Relaxed structures from a DFT study of C2H2 adsorbed on bare Mo(110)

They can include metastable forms and reference structures, such as a clean host or a free molecule. Learned potentials proposed many of the starting structures, and made any amorphous part.

A slab (C2H2Mo64), relaxed in rev-vdW-DF2 with the first 32 atoms held:
68
Lattice="10.9054 0 0 -3.6351 10.2817 0 0 0 28.0364" pbc="T T F"
Mo 0.909 1.286 5.007
Mo 3.635 1.286 5.007
Mo 6.361 1.286 5.007
Mo 9.088 1.286 5.007
Mo 0 3.856 5.007
Mo 2.727 3.856 5.007
Mo 5.453 3.856 5.007
Mo 8.179 3.856 5.007
Mo -0.909 6.426 5.007
Mo 1.817 6.426 5.007
Mo 4.544 6.426 5.007
Mo 7.27 6.426 5.007
Mo -1.817 8.997 5.007
Mo 0.909 8.997 5.007
Mo 3.635 8.997 5.007
Mo 6.361 8.997 5.007
Mo 0 0 7.232
Mo 2.727 0 7.232
Mo 5.453 0 7.232
Mo 8.179 0 7.232
Mo -0.909 2.57 7.232
Mo 1.817 2.57 7.232
Mo 4.544 2.57 7.232
Mo 7.27 2.57 7.232
Mo -1.817 5.141 7.232
Mo 0.909 5.141 7.232
Mo 3.635 5.141 7.232
Mo 6.361 5.141 7.232
Mo -2.727 7.711 7.232
Mo 0 7.711 7.232
Mo 2.727 7.711 7.232
Mo 5.453 7.711 7.232
Mo 3.622 1.266 9.442
Mo 7.284 6.445 9.443
Mo 0.909 1.285 9.468
Mo 6.353 1.287 9.476
Mo 9.091 1.283 9.453
Mo 2.73 3.848 9.476
Mo 0 3.856 9.457
Mo 5.453 3.856 9.479
Mo 8.175 3.863 9.476
Mo -0.909 6.426 9.468
Mo 1.814 6.428 9.453
Mo 4.552 6.424 9.476
Mo -1.818 8.996 9.469
Mo 0.909 8.997 9.468
Mo 3.635 8.996 9.457
Mo 6.362 8.996 9.468
Mo 2.742 0.022 11.594
Mo 8.172 0.004 11.594
Mo 1.805 2.578 11.601
Mo 9.991 2.576 11.594
Mo -1.805 5.133 11.601
Mo 0.915 5.135 11.594
Mo -0.007 7.716 11.593
Mo 2.734 7.707 11.594
Mo 5.442 7.72 11.601
Mo 8.163 7.689 11.594
Mo -3.628 10.277 11.593
Mo 1.829 10.273 11.601
Mo 4.535 2.558 11.667
Mo 7.296 2.552 11.65
Mo 3.61 5.159 11.651
Mo 6.37 5.153 11.667
C 6.036 3.443 13.16
C 4.869 4.268 13.162
H 6.463 3.142 14.133
H 4.446 4.567 14.136

A slab (C2H2Mo64), relaxed in vdW-DF2 with the first 32 atoms held:
68
Lattice="11.1831 0 0 -3.7277 10.5435 0 0 0 28.7504" pbc="T T F"
Mo 0.932 1.318 5.134
Mo 3.727 1.318 5.134
Mo 6.523 1.318 5.134
Mo 9.319 1.318 5.134
Mo 0 3.954 5.134
Mo 2.796 3.954 5.134
Mo 5.592 3.954 5.134
Mo 8.387 3.954 5.134
Mo -0.932 6.59 5.134
Mo 1.864 6.59 5.134
Mo 4.66 6.59 5.134
Mo 7.456 6.59 5.134
Mo -1.864 9.226 5.134
Mo 0.932 9.226 5.134
Mo 3.727 9.226 5.134
Mo 6.523 9.226 5.134
Mo 0 0 7.417
Mo 2.796 0 7.417
Mo 5.592 0 7.417
Mo 8.387 0 7.417
Mo -0.932 2.636 7.417
Mo 1.864 2.636 7.417
Mo 4.66 2.636 7.417
Mo 7.456 2.636 7.417
Mo -1.864 5.272 7.417
Mo 0.932 5.272 7.417
Mo 3.727 5.272 7.417
Mo 6.523 5.272 7.417
Mo -2.796 7.907 7.417
Mo 0 7.907 7.417
Mo 2.796 7.907 7.417
Mo 5.592 7.907 7.417
Mo 0.93 1.318 9.713
Mo 3.712 1.296 9.684
Mo 6.513 1.321 9.722
Mo 9.318 1.319 9.699
Mo 2.802 3.945 9.722
Mo 0 3.954 9.703
Mo 5.591 3.954 9.724
Mo 8.381 3.962 9.722
Mo -0.93 6.59 9.713
Mo 1.865 6.589 9.7
Mo 4.67 6.586 9.722
Mo 7.471 6.612 9.684
Mo -1.864 9.225 9.712
Mo 0.933 9.224 9.713
Mo 3.728 9.225 9.703
Mo 6.523 9.227 9.713
Mo 2.809 0.018 11.889
Mo 8.374 0.01 11.891
Mo 1.853 2.639 11.895
Mo 10.237 2.645 11.891
Mo -1.853 5.268 11.896
Mo 0.945 5.262 11.891
Mo -0.005 7.911 11.891
Mo 2.809 7.898 11.891
Mo 5.585 7.917 11.895
Mo 8.374 7.889 11.889
Mo -3.723 10.54 11.891
Mo 1.871 10.534 11.895
Mo 4.637 2.604 11.963
Mo 7.474 2.623 11.954
Mo 3.709 5.285 11.954
Mo 6.546 5.304 11.963
C 6.173 3.542 13.491
C 5.01 4.365 13.493
H 6.591 3.247 14.459
H 4.594 4.658 14.462

A slab (C2H2Mo64), relaxed in RPBE with the first 32 atoms held:
68
Lattice="10.9969 0 0 -3.6656 10.3679 0 0 0 28.2716" pbc="T T F"
Mo 0.917 1.297 5.049
Mo 3.665 1.297 5.049
Mo 6.415 1.297 5.049
Mo 9.164 1.297 5.049
Mo 0 3.888 5.049
Mo 2.749 3.888 5.049
Mo 5.499 3.888 5.049
Mo 8.247 3.888 5.049
Mo -0.917 6.48 5.049
Mo 1.833 6.48 5.049
Mo 4.582 6.48 5.049
Mo 7.331 6.48 5.049
Mo -1.833 9.072 5.049
Mo 0.917 9.072 5.049
Mo 3.665 9.072 5.049
Mo 6.415 9.072 5.049
Mo 0 0 7.293
Mo 2.749 0 7.293
Mo 5.499 0 7.293
Mo 8.247 0 7.293
Mo -0.917 2.592 7.293
Mo 1.833 2.592 7.293
Mo 4.582 2.592 7.293
Mo 7.331 2.592 7.293
Mo -1.833 5.184 7.293
Mo 0.917 5.184 7.293
Mo 3.665 5.184 7.293
Mo 6.415 5.184 7.293
Mo -2.749 7.776 7.293
Mo 0 7.776 7.293
Mo 2.749 7.776 7.293
Mo 5.499 7.776 7.293
Mo 3.651 1.276 9.525
Mo 9.165 1.295 9.538
Mo 0 3.888 9.541
Mo 1.832 6.481 9.538
Mo 7.345 6.5 9.525
Mo 3.666 9.072 9.541
Mo 0.916 1.296 9.551
Mo 6.405 1.297 9.559
Mo 2.754 3.879 9.559
Mo 5.498 3.888 9.563
Mo 8.243 3.897 9.559
Mo -0.916 6.48 9.551
Mo 4.592 6.478 9.559
Mo -1.833 9.072 9.551
Mo 0.916 9.071 9.551
Mo 6.415 9.072 9.551
Mo 2.765 0.023 11.687
Mo 8.239 0.005 11.687
Mo 1.821 2.601 11.693
Mo 10.072 2.598 11.687
Mo -1.822 5.175 11.694
Mo 0.924 5.178 11.687
Mo -0.007 7.78 11.687
Mo 2.758 7.771 11.687
Mo 5.486 7.783 11.693
Mo 8.231 7.753 11.687
Mo -3.659 10.363 11.687
Mo 1.845 10.36 11.693
Mo 4.576 2.583 11.769
Mo 7.348 2.58 11.751
Mo 3.649 5.196 11.752
Mo 6.421 5.192 11.769
C 6.085 3.473 13.274
C 4.912 4.302 13.276
H 6.501 3.179 14.252
H 4.499 4.594 14.255
